Relaxed structures from a DFT study of Nb at the coincidence interface of Mo(110) with Si-terminated 3C-SiC(111)

They can include metastable forms and reference structures, such as a clean host or a free molecule. Learned potentials proposed many of the starting structures, and made any amorphous part.

A periodic cell (C40Mo69NbSi40), relaxed in r2SCAN with the first 32 atoms held:
150
Lattice="-2.7286 7.7175 0 -10.9142 0 0 0.1092 -0.5503 23.1472" pbc="T T T"
Si -10.949 0.038 20.033
Si -5.492 0.038 20.033
Si -10.917 6.227 20.016
Si -5.46 6.227 20.016
Si -8.182 1.572 20.094
Si -2.725 1.572 20.094
Si -10.912 3.148 20.081
Si -5.455 3.148 20.081
Si -8.202 4.701 20.083
Si -2.745 4.701 20.083
C -7.278 0.025 20.551
C -1.821 0.025 20.551
C -10.006 4.699 20.576
C -4.549 4.699 20.576
C -12.711 6.24 20.667
C -7.254 6.24 20.667
C -10.028 1.592 20.796
C -4.571 1.592 20.796
C -7.26 3.145 20.77
C -1.803 3.145 20.77
Mo -10.318 -0.107 22.623
Mo -4.861 -0.107 22.623
Mo -8.581 2.448 22.64
Mo -3.124 2.448 22.64
Mo -12.339 5.031 22.587
Mo -6.882 5.031 22.587
Mo -7.63 -0.115 22.688
Mo -2.173 -0.115 22.688
Mo -11.343 2.441 22.689
Mo -5.886 2.441 22.689
Mo -9.587 5.02 22.696
Mo -4.13 5.02 22.696
Mo -9.607 1.706 1.721
Mo -6.872 1.721 1.684
Mo -4.151 1.705 1.72
Mo -1.414 1.721 1.683
Mo -10.551 4.272 1.673
Mo -7.818 4.29 1.712
Mo -5.094 4.271 1.673
Mo -2.361 4.289 1.713
Mo -11.461 6.84 1.713
Mo -6.002 6.84 1.716
Mo -8.7 6.86 1.724
Mo -3.242 6.86 1.722
Mo -10.541 0.417 3.927
Mo -5.082 0.418 3.926
Mo -2.35 0.412 3.946
Mo -11.446 2.989 3.928
Mo -8.713 2.993 3.916
Mo -5.989 2.989 3.926
Mo -3.252 2.991 3.914
Mo -12.343 5.559 3.93
Mo -9.623 5.574 3.941
Mo -6.888 5.558 3.927
Mo -4.166 5.569 3.945
Mo -7.807 0.417 3.951
Mo -6.904 1.695 6.131
Mo -4.187 1.71 6.148
Mo -1.44 1.707 6.138
Mo -10.515 4.266 6.145
Mo -5.053 4.274 6.136
Mo -11.456 6.849 6.14
Mo -8.711 6.838 6.146
Mo -5.989 6.853 6.134
Mo -9.647 1.712 6.152
Mo -7.806 4.264 6.157
Mo -2.345 4.265 6.155
Mo -3.25 6.844 6.152
Mo -10.613 0.394 8.424
Mo -7.915 0.434 8.361
Mo -5.123 0.354 8.416
Mo -2.435 0.46 8.364
Nb -5.95 2.945 8.443
Mo -11.404 2.967 8.416
Mo -8.738 2.98 8.417
Mo -3.239 2.99 8.414
Mo -12.282 5.474 8.393
Mo -6.827 5.496 8.39
Mo -9.568 5.6 8.405
Mo -4.102 5.612 8.41
Mo -1.664 -0.082 10.631
Mo -7.112 -0.05 10.62
Mo -9.964 1.632 10.629
Mo -4.474 1.609 10.63
Mo -1.884 3.202 10.638
Mo -10.22 4.625 10.606
Mo -4.726 4.617 10.62
Mo -12.905 6.277 10.636
Mo -7.38 3.234 10.668
Mo -7.473 6.257 10.651
Si -8.229 1.592 12.525
Si -2.769 1.588 12.525
Si -10.985 3.136 12.531
Si -5.53 3.134 12.528
Si -8.274 4.691 12.538
Si -2.808 4.693 12.524
Si -10.977 6.235 12.517
Si -5.525 6.227 12.521
Si -10.958 0.06 12.561
Si -5.5 0.062 12.562
C -10.049 1.602 13.143
C -4.59 1.602 13.144
C -1.873 3.141 13.147
C -4.61 4.679 13.148
C -7.321 0.057 13.158
C -1.865 0.052 13.158
C -7.33 3.142 13.155
C -10.072 4.682 13.152
C -12.781 6.23 13.165
C -7.328 6.229 13.167
Si -1.858 0.049 15.047
Si -7.314 0.051 15.047
Si -10.042 1.599 15.042
Si -4.585 1.598 15.042
Si -7.318 3.137 15.042
Si -1.862 3.137 15.039
Si -10.048 4.682 15.043
Si -4.588 4.681 15.04
Si -12.766 6.222 15.048
Si -7.31 6.222 15.05
C -9.124 0.058 15.641
C -3.666 0.058 15.642
C -6.399 1.595 15.649
C -0.943 1.594 15.647
C -3.672 3.14 15.65
C -11.855 4.673 15.644
C -6.396 4.673 15.644
C -9.122 6.222 15.646
C -3.664 6.222 15.645
C -9.13 3.14 15.651
Si -9.113 0.053 17.541
Si -3.655 0.053 17.541
Si -11.845 4.675 17.544
Si -6.387 4.675 17.544
Si -3.659 6.217 17.549
Si -6.394 1.596 17.557
Si -0.937 1.596 17.556
Si -9.121 3.142 17.561
Si -3.664 3.142 17.56
Si -9.117 6.218 17.55
C -10.915 0.054 18.143
C -5.458 0.054 18.144
C -10.935 6.221 18.115
C -5.478 6.221 18.115
C -8.213 1.607 18.175
C -2.755 1.607 18.175
C -10.936 3.126 18.171
C -5.479 3.126 18.172
C -8.185 4.676 18.164
C -2.728 4.676 18.164
